Relaxed structures: CaSi on amorphous HfSiO4

The learned potential PET-MAD made the oxide and the electrode by melting and quenching. DFT then relaxed the atoms toward forces of 0.1 eV/Å.

A periodic stack of oxide and electrode (Ca21Hf19O76Si40), relaxed in r2SCAN:
156
Lattice="10.5 0 0 0 10.5 0 0 0 25.1614" pbc="T T T"
Si 10.315 1.936 0.284
O 2.243 9.415 0.274
O 7.559 7.628 0.469
O 5.349 9.277 0.667
Hf 9.637 8.283 0.773
O 5.896 5.166 1.221
O 3.84 6.856 1.193
O 0.045 6.629 1.253
Si 6.651 8.664 1.376
Hf 5.903 1.072 1.461
O 7.535 10.017 1.636
O 3.284 4.261 1.707
O 3.899 0.812 1.847
Si 4.34 5.472 1.815
Hf 1.813 0.247 1.857
O 10.381 1.755 1.883
O 10.296 9.697 1.949
O 8.787 4.763 2.033
O 7.675 1.952 2.422
Hf 7.054 3.895 2.532
Si 9.773 5.931 2.503
O 5.382 2.733 2.562
Hf 3.348 2.569 2.792
O 8.872 7.282 2.908
O 6.419 8.058 2.877
Hf 9.039 0.562 2.959
O 2.28 9.197 3.164
O 4.586 5.674 3.426
O 1.827 1.278 3.732
O 0.175 5.579 3.796
Si 7.739 8.004 3.843
O 8.357 9.415 4.288
O 7.127 4.566 4.363
O 9.578 1.348 4.664
Si 2.506 8.764 4.658
Si 4.072 6.191 4.857
O 3.797 7.779 4.875
O 3.728 2.252 4.968
Si 2.513 1.199 5.194
O 7.432 7.102 5.16
O 2.739 5.397 5.382
O 1.248 7.975 5.404
Si 6.851 5.615 5.544
Hf 0.81 5.999 5.589
O 2.801 10.113 5.619
O 5.265 5.735 5.876
Hf 10.136 2.161 6.312
O 1.601 1.804 6.398
O 10.094 4.267 6.373
Ca 9.352 8.979 6.506
Ca 3.377 3.647 6.914
O 7.612 5.125 6.896
O 9.816 6.678 6.869
Si 9.2 5.247 7.378
Ca 2.597 9.464 8.037
Si 8.728 0.901 8.053
Ca 7.054 3.827 8.949
O 9.159 4.921 8.93
Si 4.609 7.572 9.313
Si 2.052 4.525 9.368
Si 4.391 5.108 9.407
Si 10.087 9.762 9.391
Ca 9.991 2.584 10.114
Ca 10.443 6.569 10.203
Ca 7 9.924 10.17
Ca 3.687 2.31 10.421
Si 1.613 0.035 10.508
Si 2.621 8.198 10.769
Si 6.296 6.766 10.908
Si 7.065 2.536 11.571
Si 1.414 4.066 11.634
Si 5.582 4.456 11.551
Si 4.772 8.317 11.941
Si 1.445 1.639 12.323
Ca 3.338 5.812 12.842
Si 5.639 10.125 13.171
Ca 8.803 0.7 13.389
Ca 2.313 9.478 13.351
Ca 7.605 7.696 13.468
Ca 4.53 2.493 13.708
Si 7.56 3.525 13.799
Ca 10.337 4.921 14.192
Si 4.719 7.96 14.352
Si 10.246 8.758 14.776
Ca 1.252 1.802 15.32
Si 9.029 2.653 15.647
Si 2.782 4.332 15.707
Ca 6.039 5.339 15.655
Si 6.715 2.304 15.756
Si 9.152 7.027 16.065
Ca 5.423 10.088 16.144
Ca 1.998 7.175 16.385
Ca 9.102 10.269 17.111
O 6.169 6.636 17.521
Si 7.5 7.593 17.584
Ca 4.426 2.791 17.668
O 7.057 9.261 17.776
Ca 9.897 4.415 17.923
O 4.343 0.298 18.138
O 2.678 6.582 18.741
O 5.628 4.261 18.952
Hf 4.741 6.391 19.021
O 9.957 9.139 19.133
O 8.022 7.229 19.162
O 4.998 8.298 19.223
O 1.834 10.405 19.248
Si 3.282 0.54 19.335
O 8.294 3.375 19.265
O 6.344 1.612 19.424
O 0.053 6.56 19.46
Hf 6.038 9.955 19.491
O 3.177 2.158 19.626
Si 6.661 3.218 19.624
O 1.369 4.412 19.64
Si 9.444 7.727 19.704
Si 1.575 6.011 19.78
O 0.282 1.928 20.324
Hf 0.278 10.375 20.564
O 4.167 10.447 20.657
Hf 8.869 2.323 20.939
O 4.643 6.035 20.939
Hf 1.905 2.969 20.969
O 6.883 9.138 21.1
O 6.846 3.383 21.253
O 1.877 6.39 21.322
O 9.3 7.983 21.366
O 1.203 9.055 21.905
O 2.302 1.103 22.099
Si 7.838 8.402 22.146
Si 3.84 0.492 22.185
O 9.96 3.508 22.223
O 2.769 4.048 22.342
O 4.894 1.611 22.542
O 10.252 0.487 22.647
Hf 3.749 5.739 22.603
O 7.888 1.575 22.669
O 7.462 7.017 22.84
Hf 0.72 7.247 22.784
Hf 6.263 2.863 23.172
O 3.608 9.829 23.296
Si 8.81 0.46 23.384
O 8.141 9.486 23.353
O 5.314 4.623 23.501
O 10.103 5.781 23.531
Si 9.539 4.274 23.597
Hf 1.51 10.191 23.639
O 2.456 7.06 23.727
O 5.023 7.077 23.832
O 7.897 4.337 23.875
O 0.087 8.63 24.239
Hf 6.633 6.006 24.306
O 9.1 0.941 24.909
O 10.153 3.417 24.854
Hf 3.766 8.217 24.947
O 1.2 1.2 24.991
O 6.172 1.994 25.003

A periodic stack of oxide and electrode (Ca21Hf19O76Si40), relaxed in r2SCAN:
156
Lattice="10.5 0 0 0 10.5 0 0 0 24.9387" pbc="T T T"
O 1.591 7.587 0.223
O 2.442 10.389 0.226
O 3.564 5.326 0.425
O 5.053 0.711 0.468
O 8.947 1.247 0.478
O 1.216 4.151 0.532
O 3.473 2.628 0.712
O 7.292 8.784 0.784
Si 2.745 4.073 1.014
Hf 5.468 9.315 1.01
Hf 1.07 9.386 1.163
Hf 8.397 7.27 1.263
O 9.514 5.514 1.61
Si 9.515 1.477 1.986
O 6.912 6.155 2.014
O 0.48 0.731 2.138
O 5.848 3.673 2.118
O 9.871 8.429 2.322
Hf 4.819 1.981 2.351
O 9.681 2.999 2.404
O 4.435 8.278 2.389
O 3.031 3.971 2.644
O 6.018 0.205 2.675
O 8.57 0.721 3.04
Si 6.419 4.931 2.967
O 2.194 9.495 3.064
Hf 9.651 4.703 3.471
O 1.077 5.336 3.646
Si 3.523 8.694 3.609
Si 7.284 10.461 3.646
O 7.733 8.88 3.727
Hf 1.81 0.961 3.782
Si 9.264 8.321 3.847
O 7.659 4.444 3.94
Si 2.133 4.194 3.97
O 5.304 5.498 4.062
O 9.17 6.726 4.139
O 5.105 2.188 4.3
O 1.327 2.829 4.426
O 2.917 7.516 4.566
O 4.387 9.631 4.65
O 7.11 0.424 5.178
O 3.106 4.501 5.232
O 10.039 8.809 5.172
Si 4.622 5.017 5.441
O 2.358 0.443 5.665
O 9.941 4.827 5.661
Hf 6.031 1.948 6.004
Si 3.752 10.222 6.021
Hf 10.26 6.827 6.051
Si 3.037 7.321 6.165
O 5.563 4.021 6.272
Ca 7.748 4.796 6.309
O 4.373 6.38 6.416
Ca 0.371 3.064 6.782
O 1.682 6.732 6.784
Ca 8.657 10.006 6.791
O 4.724 0.663 6.909
O 3.432 8.79 6.88
Si 8.112 2.271 7.812
Si 8.623 7.038 8.084
Ca 5.522 7.367 8.259
Ca 2.328 9.552 8.878
Si 10.096 8.746 8.998
Ca 0.964 6.101 9.166
Ca 5.773 1.096 9.398
Si 1.748 3.342 9.817
Ca 7.976 4.459 9.933
Ca 9.655 1.102 10.361
Si 3.435 7.297 10.439
Si 5.279 5.563 10.566
Si 2.804 1.39 10.742
Ca 7.825 8.42 10.905
Si 3.001 5.019 11.034
Si 0.083 3.929 11.686
Ca 0.791 8.34 11.993
Si 7.014 0.693 12.15
Ca 4.31 9.796 12.078
Si 9.216 6.048 12.309
Si 6.822 5.877 12.447
Ca 4.861 3.039 12.509
Si 1.778 4.832 13.136
Si 9.086 10.335 13.143
Ca 1.335 1.244 13.429
Ca 4.224 6.433 13.475
Ca 8.484 2.945 13.593
Ca 7.036 8.279 14.403
Si 2.629 9.017 14.387
Si 6.577 4.916 14.657
Si 8.807 5.841 14.696
Si 1.753 6.786 14.672
Si 2.516 3.537 14.947
Ca 10.337 8.726 15.555
Ca 4.975 3.026 16.248
Si 3.142 5.468 16.297
Ca 0.35 5.005 16.521
Si 5.46 6.021 16.497
Ca 3.206 8.193 17.134
O 0.844 9.073 17.763
O 0.37 1.348 17.964
O 4.907 3.082 18.614
O 10.36 3.937 18.612
O 7.961 5.013 18.63
O 10.151 6.552 18.614
Si 0.398 10.387 18.64
O 2.23 2.814 19.018
Si 0.628 2.565 19.062
Hf 6.037 4.763 19.127
Si 9.419 5.211 19.198
O 9.451 9.834 19.214
Si 3.727 2.533 19.602
Hf 0.678 7.955 19.677
O 2.762 8.257 19.699
O 3.85 0.934 19.855
O 4.838 6.084 19.88
O 1.326 10.181 19.975
O 10.48 1.913 20.398
O 1.488 6.265 20.617
O 9.589 5.254 20.823
O 6.768 4.304 20.947
O 3.891 3.398 20.958
Hf 3.504 6.879 20.997
O 7.455 8.332 20.999
Hf 8.685 9.886 21.038
Hf 3.169 10.042 21.04
O 7.099 0.608 21.084
O 1.207 3.806 21.441
O 4.741 8.578 21.414
Si 0.571 5.24 21.509
O 10.225 8.402 21.467
Si 6.242 8.255 22.073
Hf 0.777 2.013 22.232
O 2.127 0.495 22.437
Si 6.38 0.587 22.534
O 4.761 0.748 22.549
Si 3.681 3.845 22.504
O 3.364 5.467 22.544
O 9.517 0.601 22.621
O 2.342 7.948 22.594
O 6.129 6.767 22.709
Hf 6.646 4.816 22.787
O 0.473 5.752 23.045
O 6.626 9.527 23.068
O 2.609 2.839 23.213
O 5.088 3.705 23.284
Hf 0.327 7.94 23.412
O 7.265 1.612 23.477
O 9.974 2.778 23.635
Si 8.861 1.541 23.832
O 8.117 4.492 24.005
Hf 3.508 1.177 24.198
Hf 3.236 6.923 24.256
O 9.319 6.916 24.444
O 4.559 8.252 24.548
O 10.379 9.441 24.544
Hf 9.954 4.848 24.698

A periodic stack of oxide and electrode (Ca21Hf19O76Si40), relaxed in r2SCAN:
156
Lattice="10.5 0 0 0 10.5 0 0 0 25.4192" pbc="T T T"
O 5.603 9.716 0.106
Hf 8.431 3.391 0.174
Hf 1.207 2.3 0.257
O 2.841 5.735 0.327
Hf 10.333 6.826 0.774
O 9.851 2.257 0.863
O 8.108 10.19 0.895
Si 2.237 9.408 1.031
O 1.286 8.142 1.217
O 5.226 7.39 1.267
O 2.755 2.756 1.435
Si 5.147 8.988 1.526
O 1.363 0.206 1.677
Hf 4.036 5.951 1.736
O 8.899 7.648 1.737
O 3.613 9.333 1.906
O 7.773 3.583 2.183
O 4.979 4.044 2.208
O 0.221 5.428 2.162
Si 3.813 2.813 2.608
Hf 8.261 9.205 2.69
O 6.188 9.445 2.68
O 4.703 1.527 2.857
Si 6.469 4.117 2.998
Si 0.758 0.18 3.258
O 3.065 6.543 3.296
O 6.51 5.69 3.388
O 10.12 9.554 3.518
O 0.08 1.603 3.567
Si 10.469 5.459 3.728
O 7.847 0.667 3.809
Hf 8.802 2.412 3.921
O 3.173 3.399 3.963
Hf 5.829 0.685 4.238
O 8.922 5.322 4.185
O 2.002 10.363 4.243
O 6.549 3.123 4.263
O 0.634 4.133 4.399
O 0.667 6.773 4.446
O 7.968 7.78 4.433
Si 7.572 6.218 4.575
Si 2.318 6.742 4.707
O 4.602 9.727 4.667
Si 2.11 3.912 5.084
Si 3.111 9.682 5.235
O 2.672 8.119 5.431
O 2.59 5.398 5.571
Ca 9.95 8.427 5.725
O 8.693 2.704 5.796
O 7.019 5.606 5.975
O 5.676 1.485 6.079
O 1.968 2.847 6.254
Hf 6.678 3.482 6.516
O 3.141 10.464 6.635
Hf 3.766 1.941 7.016
O 4.791 3.698 7.089
Ca 10.371 2.732 7.547
Ca 6.732 6.704 8.233
Si 0.69 7.859 8.379
Si 8.953 8.645 8.448
Ca 3.289 9.533 8.789
Ca 7.021 0.607 8.878
Si 7.731 3.746 8.916
Si 2.332 1.91 9.243
Ca 4.585 3.975 9.447
Ca 9.739 5.726 10.21
Ca 0.205 10.386 10.263
Si 9.051 2.368 10.443
Si 4.087 6.966 10.38
Si 1.685 7.676 10.586
Si 8.045 8.299 10.622
Si 0.815 3.203 10.691
Si 5.687 8.866 10.744
Si 7.066 3.468 11.254
Si 2.402 1.644 11.547
Ca 7.524 0.372 12.273
Ca 2.363 5.282 12.509
Ca 6.266 6.267 12.474
Ca 3.426 9.019 12.847
Ca 4.885 2.331 12.874
Ca 10.027 8.14 13.095
Ca 0.851 1.954 13.97
Ca 8.063 3.731 14.297
Si 0.093 5.561 14.699
Si 9.023 0.35 14.79
Si 4.183 6.584 14.939
Si 1.862 7.202 14.868
Si 4.641 0.38 15.141
Si 6.86 1.306 15.146
Si 4.963 4.275 15.113
Si 8.459 6.581 15.071
Ca 6.63 8.827 15.095
Si 3.45 2.346 15.424
Ca 2.264 4.683 16.51
Ca 10.21 8.557 16.514
Ca 6.463 5.835 17.271
Ca 5.293 1.757 17.821
O 1.918 5.4 18.623
O 0.819 8.079 18.681
O 9.204 9.636 19.043
O 6.324 9.912 18.992
O 3.78 0.245 19.18
O 7.651 7.573 19.174
O 1.119 0.08 19.347
O 6.991 4.85 19.329
O 2.309 2.474 19.395
Si 1.084 6.585 19.377
Si 7.707 9.14 19.541
O 10.095 6.079 19.704
Si 0.202 9.293 19.674
Si 2.409 0.93 19.818
Si 4.889 9.724 19.847
O 4.487 8.185 19.886
O 5.973 2.031 20.134
Hf 2.761 4.254 20.177
Hf 8.235 6.022 20.392
Hf 5.725 3.954 20.561
O 2.081 6.766 20.672
O 7.609 9.45 21.139
O 0.213 8.76 21.184
O 4.239 5.196 21.257
O 5.058 10.254 21.387
O 2.462 0.897 21.46
O 8.372 1.642 21.522
O 8.947 4.325 21.509
O 6.413 6.66 21.545
Hf 4.344 7.178 21.63
O 0.29 2.356 21.783
Hf 6.523 1.097 21.879
Si 9.272 2.816 22.053
O 2.616 3.401 22.18
O 2.873 8.87 22.239
O 8.814 6.82 22.28
Si 1.751 2.037 22.383
O 6.143 3.136 22.498
O 0.974 5.43 22.523
Hf 1.316 7.568 22.466
Hf 7.289 8.164 22.695
O 5.274 8.296 23.143
O 3.079 6.659 23.207
Hf 9.721 5.356 23.348
O 4.917 1.282 23.535
Hf 4.062 9.864 23.461
O 9.128 3.219 23.649
O 7.222 10.354 23.567
O 1.709 1.513 23.909
Hf 2.627 4.862 23.878
Si 5.426 2.799 23.957
O 0.18 7.129 24.182
O 4.28 3.823 24.353
O 7.668 8.164 24.644
O 1.018 4.029 24.802
O 2.729 9.689 24.944
O 6.61 2.785 25.062
Si 7.236 9.679 25.064
O 9 5.292 25.293

A periodic stack of oxide and electrode (Ca21Hf19O76Si40), relaxed in r2SCAN:
156
Lattice="10.5 0 0 0 10.5 0 0 0 25.8744" pbc="T T T"
Hf 4.309 2.59 0.379
O 8.648 2.55 0.385
O 3.242 0.553 0.463
Si 10.259 2.613 0.523
O 9.455 7.23 0.523
O 0.363 1.112 0.706
O 6.845 8.047 0.982
O 6.099 2.965 1.064
O 7.947 4.922 1.219
O 1.595 5.588 1.295
Si 7.623 3.365 1.35
Hf 0.706 7.343 1.473
O 9.379 9.653 1.498
O 3.821 6.887 1.627
O 1.467 9.56 1.798
Si 0.101 0.073 1.908
O 0.145 3.335 1.919
Si 2.985 10.323 1.923
O 3.206 2.784 1.954
Hf 8.117 6.699 2.1
O 4.236 9.368 2.158
Hf 2.046 4.1 2.711
O 8.025 2.686 2.879
O 6.453 0.476 3.032
O 9.9 7.112 3.004
Si 3.514 6.735 3.194
O 2.796 0.65 3.309
O 10.46 0.763 3.385
O 1.966 7.335 3.485
O 3.477 5.178 3.634
O 7.484 5.542 3.639
Hf 5.589 9.229 3.559
O 7.486 8.219 3.707
Si 7.081 1.694 3.84
O 0.184 4.955 3.928
Hf 10.055 3.095 3.978
O 4.612 7.466 4.139
O 6.113 2.543 4.765
Hf 0.557 6.622 4.826
Si 3.24 0.542 4.879
O 8.197 1.009 4.917
O 4.575 10.133 4.99
Si 8.351 8.211 5.088
O 9.901 8.758 5.099
Si 7.762 5.255 5.177
Hf 0.081 0.221 5.392
O 8.733 3.979 5.465
O 8.626 6.67 5.643
O 3.384 1.908 5.698
O 0.328 2.238 5.673
O 1.981 10.239 5.652
O 1.897 5.551 5.79
O 6.376 5.07 6.007
O 7.429 9.207 6.036
Ca 4.244 6.193 6.094
Si 7.779 0.278 6.389
Hf 2.159 3.506 6.357
Hf 5.806 3.202 6.652
O 9.291 0.33 7.001
O 4.057 4.064 6.975
O 6.702 1.13 7.204
Ca 9.353 2.786 7.412
Ca 2.851 10.152 7.958
Si 0.987 4.534 8.618
Si 1.865 7.151 8.669
Si 4.13 7.636 8.739
Si 1.697 2.28 8.905
Si 7.019 3.742 9.089
Ca 3.942 4.508 9.344
Ca 6.532 0.923 9.768
Ca 9.679 7.895 9.883
Si 0.951 0.463 10.167
Si 7.239 5.863 10.197
Si 3.362 1.257 10.521
Ca 9.65 3.538 10.736
Si 1.269 5.892 10.665
Si 5.1 6.922 10.832
Ca 2.732 8.743 11.408
Si 9.424 10.477 11.399
Si 3.24 5.771 11.966
Ca 6.358 3.996 12.298
Ca 7.343 7.607 12.625
Si 8.264 1.542 12.802
Ca 2.697 3.014 12.899
Si 10.075 8.78 13.005
Si 10.306 2.861 13.437
Ca 0.023 5.842 13.549
Ca 5.62 0.625 14.084
Si 8.412 10.086 14.268
Ca 4.134 6.2 14.746
Si 7.187 5.484 14.913
Si 5.625 3.539 15.091
Ca 0.993 10.436 15.094
Si 0.976 2.982 15.413
Ca 8.432 2.666 15.653
Ca 6.691 8.442 16.247
Si 3.905 9.636 16.254
Ca 3.715 2.208 16.839
Si 4.053 7.435 17.395
Ca 5.938 5.149 17.626
O 4.425 3.58 18.712
O 10.307 8.79 18.834
Ca 2.576 5.254 18.91
O 6.226 1.671 19.221
Ca 3.293 9.483 19.314
O 7.949 10.111 19.334
Si 5.511 3.042 19.785
Si 9.413 9.712 19.893
O 0.508 6.261 19.967
Si 6.762 0.431 20.121
O 6.652 4.178 20.066
Si 0.403 7.851 20.09
O 5.477 9.893 20.299
O 1.666 3.651 20.35
O 2.474 0.784 20.557
O 10.202 0.335 20.661
O 1.62 8.652 20.759
O 9.497 8.339 20.975
O 2.91 5.734 21.246
O 4.865 2.743 21.259
Hf 2.891 2.475 21.455
O 7.246 0.864 21.579
Hf 0.909 5.015 21.634
O 4.361 7.949 21.625
Si 5.551 9.04 21.718
O 7.009 8.438 21.833
Hf 1.259 10.476 21.992
Hf 6.859 4.541 22.081
Si 3.957 6.467 22.196
O 8.29 5.819 22.304
O 5.276 5.615 22.478
O 10.063 3.856 22.555
Hf 8.574 7.678 22.767
O 0.62 6.791 22.876
O 5.202 10.116 22.891
O 1.956 3.57 22.968
O 0.345 1.345 23.163
O 7.018 3.115 23.371
Hf 6.647 1.197 23.487
Si 0.502 2.908 23.482
O 2.081 9.189 23.492
O 3.126 6.745 23.626
Si 1.659 7.62 23.8
O 9.697 8.801 24.025
O 7.261 7.821 24.433
Hf 3.77 10.303 24.397
O 4.888 1.466 24.569
O 7.649 0.173 24.788
O 0.401 3.242 25.07
O 4.77 8.747 25.158
O 3.544 4.154 25.44
O 5.33 6.234 25.424
O 1.664 7.466 25.42
Si 5.974 7.685 25.474
Hf 8.553 9.086 25.588
Hf 3.361 6.051 25.755

A periodic stack of oxide and electrode (Ca21Hf19O76Si40), relaxed in r2SCAN:
156
Lattice="10.5 0 0 0 10.5 0 0 0 26.7797" pbc="T T T"
O 9.743 2.571 0.243
Hf 7.53 5.949 0.173
O 3.676 8.094 0.164
O 0.598 9.47 0.202
O 6.269 4.414 0.443
Si 4.992 3.554 0.855
O 3.63 4.533 1.053
O 8.584 10.326 1.226
Hf 0.042 6.305 1.479
O 5.366 9.55 1.646
O 2.215 6.413 1.7
Si 3.978 8.729 1.682
Si 1.033 9.536 1.742
O 8.814 5.37 1.808
Hf 9.377 1.649 1.874
O 6.74 6.932 1.851
Hf 7.245 8.931 2.004
O 2.611 9.514 2.083
O 7.572 2.097 2.318
O 5.097 2.866 2.313
Si 2.634 4.965 2.311
O 1.17 4.303 2.402
O 0.304 8.201 2.418
O 0.479 0.402 2.521
O 4.143 7.603 2.835
Si 6.441 2.732 3.245
Hf 7.436 6.088 3.62
O 8.317 8.102 3.58
O 10.066 2.542 3.684
O 6.862 4.179 3.782
O 3.424 4.878 3.768
O 2.82 1.167 4.206
Hf 0.088 4.747 4.174
Hf 0.895 1.225 4.43
O 6.079 1.64 4.406
Hf 10.219 7.668 4.376
Hf 4.07 6.988 4.668
O 1.192 6.354 4.804
O 5.938 6.652 4.831
O 0.761 9.585 4.787
O 9.064 5.859 4.855
Hf 4.401 1.21 5.266
O 1.595 3.592 5.258
Si 3.086 4.233 5.354
O 3.936 8.688 5.693
O 4.07 3.033 5.89
O 3.549 5.562 6.159
O 0.406 0.847 6.449
Si 0.61 9.69 6.433
O 10.035 8.546 6.752
O 4.252 0.326 7.1
Si 3.601 9.286 7.174
O 1.974 9.442 7.292
Ca 4.79 6.153 8.045
Ca 0.803 2.098 8.409
O 4.088 8.33 8.363
Ca 4.4 2.083 8.77
Ca 9.864 7.661 8.926
Si 7.587 5.555 9.351
Si 9.831 4.464 9.515
Si 3.094 4.467 9.89
Ca 2.982 8.425 10.392
Ca 7.999 1.561 10.48
Si 2.427 0.975 10.605
Si 1.225 5.745 10.565
Si 0.265 10.487 10.968
Si 8.458 4.655 11.412
Si 7.971 6.994 11.38
Si 4.794 0.836 11.483
Ca 5.524 5.125 11.686
Si 3.415 2.811 11.775
Ca 0.331 2.933 12.068
Ca 0.164 7.857 12.693
Ca 6.176 8.873 12.775
Si 7.828 3.007 12.907
Ca 2.518 0.194 13.654
Si 3.674 7.807 13.698
Ca 2.283 5.066 13.886
Ca 5.254 2.773 14.257
Ca 8.278 5.495 14.351
Ca 9.103 0.847 14.506
Si 5.184 6.063 14.508
Si 0.389 9.198 15.481
Si 0.202 6.678 15.625
Si 0.456 2.78 15.699
Si 2.288 7.818 15.704
Si 2.756 2.66 15.765
Ca 4.894 9.021 16.255
Si 6.428 6.456 16.543
Si 4.353 1.432 16.853
Ca 3.701 5.264 17.089
Ca 8.719 8.541 17.244
Si 9.566 1.879 17.411
Ca 1.659 0.491 17.601
Ca 6.838 2.521 17.917
Ca 9.63 4.974 18.008
O 8.496 6.908 19.017
Hf 6.46 5.981 19.126
O 4.609 5.088 19.253
O 7.523 4.205 19.485
O 9.406 9.312 19.543
O 1.429 0.776 20.076
Si 9.252 7.805 20.163
Hf 9.965 0.569 20.417
O 3.359 2.6 20.537
O 0.186 7.127 20.476
O 6.111 7.205 20.596
O 8.843 2.181 20.714
Si 8.399 3.727 20.819
Hf 3.552 4.531 20.85
O 9.689 4.729 20.776
O 1.736 5.169 20.797
Si 2.581 1.311 21.128
Si 0.346 5.761 21.367
O 3.637 0.153 21.506
O 8.453 7.791 21.549
Si 6.859 7.927 21.836
O 6.431 9.47 21.871
O 7.497 3.966 22.136
O 10.099 10.329 22.235
O 4.56 5.505 22.255
O 6.062 1.763 22.408
O 1.751 1.771 22.461
Hf 5.114 0.098 22.772
O 0.244 6.018 22.943
O 2.984 3.881 23.094
Si 6.738 2.983 23.213
O 6.66 7.304 23.311
Si 1.838 2.846 23.664
Si 4.312 4.742 23.653
Si 0 9.999 23.785
O 0.357 3.411 23.891
O 5.57 3.802 23.972
O 1.613 9.957 23.975
O 7.769 2.492 24.331
O 9.96 8.507 24.344
O 4.797 8.831 24.293
O 4.205 0.819 24.417
Si 6.258 8.096 24.687
O 9.753 0.451 24.893
Hf 10.474 6.577 24.857
O 3.886 5.452 25.004
O 2.342 2.45 25.149
O 1.909 7.479 25.111
O 7.314 9.237 25.135
Hf 9.398 3.109 25.182
Hf 2.971 9.297 25.227
O 8.915 5.056 25.404
Si 3.572 1.551 25.714
O 6.249 6.948 25.812
Hf 9.067 9.364 26.19
O 0.943 5.547 26.404
Hf 2.837 6.271 26.425
O 3.026 0.291 26.539
O 4.604 2.472 26.519
O 9.385 7.282 26.621

A periodic stack of oxide and electrode (Ca21Hf19O76Si40), relaxed in r2SCAN:
156
Lattice="10.5 0 0 0 10.5 0 0 0 25.7612" pbc="T T T"
O 4.992 3.713 0.108
Si 3.41 4.083 0.145
O 3.012 5.667 0.088
Si 6.078 6.927 0.068
Si 6.591 3.914 0.259
O 2.858 8.392 0.265
Si 2.653 10.005 0.275
O 7.079 8.078 0.519
O 10.401 6.771 0.756
O 6.53 0.315 0.876
Si 10.2 0.156 0.999
Si 3.283 6.985 1.013
O 3.846 0.264 1.066
O 4.893 6.937 1.208
O 1.346 10.388 1.251
O 2.9 3.435 1.54
O 10.452 4.168 1.485
O 9.418 9.383 1.53
O 7.327 3.481 1.618
Si 5.235 0.414 1.904
O 10.105 1.402 2.076
Hf 7.562 9.156 2.15
O 2.422 6.801 2.366
Hf 9.061 3.234 2.465
Hf 0.362 5.833 2.486
O 5.286 1.662 2.891
O 5.406 9.552 2.85
Si 2.936 3.681 3.135
Hf 1.309 0.909 3.398
O 8.006 0.138 3.489
O 7.524 7.786 3.548
O 1.671 4.589 3.569
O 9.299 4.947 3.617
O 2.861 2.158 3.78
O 4.141 4.513 3.792
O 8.337 2.624 4.35
O 4.939 6.782 4.447
O 0.787 6.938 4.409
Hf 2.861 6.249 4.549
O 1.512 9.994 4.571
O 0.335 1.964 4.684
Hf 4.966 8.75 4.737
Si 7.957 1.082 4.762
Hf 4.768 1.75 4.865
Si 7.723 7.637 5.146
Hf 5.706 4.923 5.363
O 6.519 0.952 5.486
Hf 8.792 4.402 5.541
O 4.013 0.015 5.557
O 7.479 6.086 5.573
O 3.228 8.107 5.551
O 9.195 8.123 5.561
Si 0.037 7.238 5.841
O 6.61 8.611 5.882
O 8.98 0.694 6.008
O 4.909 3.238 6.049
Si 10.339 1.622 6.208
O 2.599 5.483 6.265
O 10.072 5.814 6.483
Hf 2.254 9.676 6.543
O 9.908 3.084 6.793
O 0.925 8.129 6.886
O 0.981 0.86 7.075
Ca 7.076 10.32 7.537
Ca 1.099 4.548 7.673
Ca 3.97 6.599 7.727
Si 3.427 9.347 9.2
Ca 0.703 7.882 9.281
Ca 0.679 0.983 9.632
Si 8.845 9.733 9.63
Si 2.866 5.134 10.085
Si 5.517 10.268 10.13
Si 0.527 5.389 10.609
Si 4.033 7.226 10.596
Ca 4.337 2.473 10.695
Ca 7.184 7.679 11.127
Si 10.297 3.455 11.641
Ca 7.839 1.417 11.689
Si 9.791 9.291 11.682
Ca 2.599 9.689 12.163
Si 1.687 2.138 12.354
Si 5.611 9.909 12.485
Si 6.169 3.677 12.848
Si 4.771 7.692 12.885
Si 0.075 0.533 13.081
Si 8.517 4.356 13.078
Ca 3.234 4.957 13.093
Ca 0.065 6.711 13.386
Si 7.587 2.756 14.635
Ca 8.096 10.116 14.626
Ca 4.844 1.41 14.658
Si 0.845 9.557 14.839
Ca 0.245 2.884 14.955
Ca 6.665 5.647 15.057
Ca 3.542 8.231 15.708
Si 1.832 5.477 15.855
Si 2.159 0.606 16.237
Si 10.354 0.03 16.821
Si 6.034 10.031 16.802
Ca 0.076 7.526 17.176
Ca 8.018 1.89 17.563
Ca 2.997 3.361 17.638
Si 3.911 0.17 17.797
Si 7.979 5.665 18.295
O 8.838 4.2 18.647
O 9.148 6.85 19.007
Ca 1.42 0.372 19.322
O 9.841 1.676 19.458
O 1.667 2.794 19.514
O 6.755 5.676 19.484
Ca 5.96 9.308 19.613
Hf 10.248 3.755 19.948
O 3.815 4.118 20.118
O 7.562 0.74 20.383
O 6.035 2.838 20.605
Si 9.625 6.935 20.585
Si 9.059 1.27 20.804
Si 2.664 3.206 20.77
Hf 5.649 4.801 20.845
O 0.632 7.572 20.783
O 9.684 5.388 21.071
Si 6.371 1.458 21.298
O 5.253 0.292 21.369
O 9.034 2.83 21.414
O 8.64 7.98 21.388
O 1.52 4.087 21.579
O 9.766 0.262 21.794
O 3.11 1.99 21.76
O 4.522 6.089 21.997
O 6.252 8.051 22.138
O 1.784 10.039 22.075
O 6.905 4.724 22.437
Hf 1.644 7.958 22.427
Hf 3.65 0.235 22.648
O 3.694 8.461 22.737
O 7.094 1.752 22.752
Si 7.774 8.237 22.76
Si 4.941 7.374 22.853
Hf 8.229 3.627 23.167
O 0.257 2.281 23.448
Hf 0.348 0.29 23.483
Hf 1.11 4.063 23.53
O 1.263 6.241 23.511
O 7.723 9.686 23.518
O 0.258 8.595 23.738
O 8.277 7.165 23.843
O 5.034 0.421 24.114
O 9.714 4.743 24.081
O 5.311 7.163 24.409
Hf 6.855 0.65 24.532
O 2.307 0.075 24.55
O 2.627 3.487 24.639
Hf 10.065 6.778 24.612
O 7.297 2.906 24.902
O 9.796 0.486 25.25
O 6.859 5.488 25.749
